Relaxed surfaces of K2Bi2SeTeMg4 (P21)

Miller indices refer to the conventional cell with roughly a = 8.4 Å, b = 9.3 Å, c = 8.1 Å, beta = 90.7°. A slab's termination, or an adsorbate's site, needn't be the most stable one. Unless it was free, the lattice is the bulk crystal's, which may come from another functional.

A (102) slab (12 Bi, 12 K, 24 Mg, 6 Se and 6 Te atoms), relaxed in r2SCAN+rVV10:
60
Lattice="9.3158 0 0 0 18.7059 0 0 0 25.0559" pbc="T T F"
Mg 5.821 16.185 8.13
Mg 8.098 6.916 8.201
Bi 1.123 8.478 8.44
Mg 3.572 7.174 8.493
Mg 1.191 16.409 8.498
Bi 3.573 17.801 8.515
K 1.228 1.792 8.635
K 3.268 11.308 8.698
Te 8.098 17.707 8.708
K 8.105 11.05 8.768
K 5.804 1.755 8.949
Se 5.896 8.176 8.862
Bi 8.169 4.267 8.98
Bi 5.837 13.571 9.002
Te 3.502 4.526 9.189
Se 1.157 14.027 9.322
Mg 3.562 15.055 9.985
Mg 1.048 5.769 10.051
Mg 5.965 5.622 10.158
Mg 8.096 14.923 10.155
Mg 1.197 8.83 11.318
Mg 3.559 18.218 11.401
Mg 5.804 8.69 11.484
Mg 8.087 18.098 11.598
Bi 1.164 0.918 12.097
Bi 3.509 10.273 12.096
Te 8.158 10.145 12.234
Se 5.81 0.606 12.38
K 8.125 3.49 12.487
K 1.173 12.92 12.508
K 5.831 12.861 12.548
K 3.467 3.586 12.569
Se 1.152 6.469 12.676
Te 3.501 15.636 12.822
Bi 5.822 6.157 12.959
Bi 8.167 15.509 12.96
Mg 3.429 7.683 13.457
Mg 1.146 17.092 13.572
Mg 8.217 7.563 13.655
Mg 5.855 16.951 13.738
Mg 1.307 1.453 14.897
Mg 3.438 10.859 14.901
Mg 5.706 1.306 15.005
Mg 8.22 10.726 15.071
Se 5.815 11.754 15.734
Te 8.16 2.549 15.867
Bi 3.511 2.808 16.076
K 1.146 5.32 16.107
Bi 1.179 12.21 16.054
Se 1.239 17.605 16.194
Te 3.44 8.074 16.348
K 3.447 14.731 16.288
K 5.886 5.283 16.421
K 7.926 14.473 16.358
Bi 8.231 7.98 16.541
Mg 5.849 9.372 16.558
Bi 5.781 17.304 16.616
Mg 8.23 18.607 16.563
Mg 3.44 0.159 16.855
Mg 1.163 9.596 16.926

A (12-1) slab (12 Bi, 12 K, 24 Mg, 6 Se and 6 Te atoms), relaxed in r2SCAN+rVV10 with the first 20 atoms held:
60
Lattice="11.618 0 0 0.4708 14.9477 0 0 0 25.0457" pbc="T T F"
Mg 11.216 1.916 11.423
Mg 5.521 9.257 11.438
Mg 8.421 5.413 11.496
Mg 2.868 13.111 11.459
Bi 5.394 12.023 12.219
Bi 2.118 0.871 12.288
Te 8.076 8.179 12.282
K 5.598 0.504 12.438
Se 10.731 4.367 12.418
K 2.682 4.293 12.476
K 11.594 7.934 12.473
K 8.936 11.695 12.533
Te 9.116 0.262 12.635
Se 0.887 11.622 12.592
Bi 6.224 3.914 12.725
Bi 3.455 7.705 12.798
Mg 3.197 10.491 13.405
Mg 0.524 14.147 13.498
Mg 8.75 2.93 13.616
Mg 5.975 6.629 13.623
Mg 8.378 2.617 8.155
Mg 11.608 13.798 8.197
Mg 5.638 6.485 8.381
Mg 2.838 10.021 8.358
Bi 10.971 1.64 8.514
K 11.669 5.08 8.521
Bi 8.166 5.389 8.55
Te 2.596 12.774 8.587
K 8.742 8.861 8.711
K 2.942 1.334 8.799
Se 5.164 8.965 8.809
K 6.1 12.729 8.79
Te 3.552 4.803 8.938
Bi 0.624 8.494 8.886
Bi 9.47 12.224 8.969
Se 6.443 1.199 9.104
Mg 9.2 14.944 9.823
Mg 6.035 3.683 9.919
Mg 2.973 7.392 10.04
Mg 11.862 11.097 10.049
Mg 11.153 4.785 15.027
Mg 8.662 8.672 15.04
Mg 5.841 12.365 14.985
Mg 2.43 0.949 15.08
Se 5.182 14.771 15.906
Te 2.059 3.649 15.962
Bi 11.025 7.458 16.022
K 5.515 3.284 16.174
Se 6.424 7.033 16.196
Bi 8.194 11.271 16.17
K 2.859 7.074 16.254
Te 3.55 10.62 16.333
K 11.643 10.859 16.289
K 8.705 14.682 16.299
Bi 0.693 14.284 16.447
Bi 8.99 3.168 16.509
Mg 6.107 9.552 16.597
Mg 8.771 5.969 16.701
Mg 11.541 2.096 16.808
Mg 3.278 13.341 16.76

A (100) slab (8 Bi, 8 K, 16 Mg, 4 Se and 4 Te atoms), relaxed in r2SCAN+rVV10:
40
Lattice="8.0764 0 0 0 9.3158 0 0 0 32.3022" pbc="T T F"
K 8.053 1.377 8.233
K 4.29 3.456 8.205
Bi 2.652 5.786 9.851
Bi 6.679 8.135 9.851
Te 2.676 1.221 10.137
Se 6.671 3.422 10.362
Mg 5.372 5.8 10.814
Mg 1.31 8.08 10.772
Mg 1.235 3.605 11.044
Mg 5.416 1.097 11.067
Mg 2.632 5.85 12.806
Mg 6.845 8.184 12.814
Mg 2.613 1.127 13.072
Mg 6.684 3.4 13.071
Se 1.358 8.117 13.526
Te 5.375 5.86 13.745
Bi 5.347 1.047 13.963
Bi 1.325 3.535 13.959
K 8.03 5.926 16.068
K 3.857 8.102 16.101
K 8.005 1.268 16.234
K 4.102 3.444 16.201
Bi 2.612 5.705 18.339
Bi 6.635 8.193 18.344
Te 2.584 1.202 18.557
Se 6.601 3.459 18.776
Mg 5.346 5.785 19.23
Mg 1.275 8.058 19.231
Mg 5.327 1.192 19.496
Mg 1.114 3.527 19.488
Mg 2.543 5.755 21.235
Mg 6.724 8.263 21.258
Mg 2.587 1.142 21.488
Mg 6.649 3.422 21.53
Se 1.289 8.08 21.94
Te 5.283 5.879 22.165
Bi 5.307 1.129 22.451
Bi 1.28 3.477 22.451
K 7.983 6.035 24.07
K 3.669 8.114 24.097

A (101) slab (8 Bi, 8 K, 16 Mg, 4 Se and 4 Te atoms), relaxed in r2SCAN+rVV10:
40
Lattice="9.3158 0 0 0 11.6992 0 0 0 27.2149" pbc="T T F"
K 3.829 10.835 7.801
Bi 1.113 8.683 8.225
Mg 8.079 7.146 8.47
Mg 3.461 7.234 8.653
Se 5.772 8.359 8.706
Bi 8.147 4.779 9.917
Te 3.444 4.953 10.149
K 1.13 2.288 10.554
Mg 1.021 6.52 10.554
Mg 5.898 6.343 10.664
Mg 1.199 9.868 10.85
K 5.857 2.381 10.927
Mg 5.805 9.69 11.031
Bi 3.554 11.478 11.193
Te 8.115 11.337 11.37
Se 1.171 7.988 12.832
Bi 5.801 7.709 13.169
Mg 3.456 9.37 13.251
Mg 8.197 9.261 13.419
K 8.091 5.081 13.552
K 3.433 5.216 13.663
Mg 3.539 1.035 13.796
Mg 8.114 0.926 13.964
Bi 1.143 2.587 14.046
Se 5.828 2.308 14.383
Te 3.457 10.659 15.845
Bi 8.212 10.518 16.022
Mg 1.147 0.606 16.184
K 1.199 7.915 16.288
Mg 5.857 0.429 16.365
Mg 1.24 3.954 16.551
Mg 5.679 3.776 16.66
K 5.788 8.008 16.661
Te 8.102 5.343 17.066
Bi 3.489 5.518 17.298
Se 1.114 1.938 18.509
Mg 8.119 3.062 18.562
Mg 3.421 3.151 18.745
Bi 5.771 1.614 18.99
K 8.487 11.161 19.414
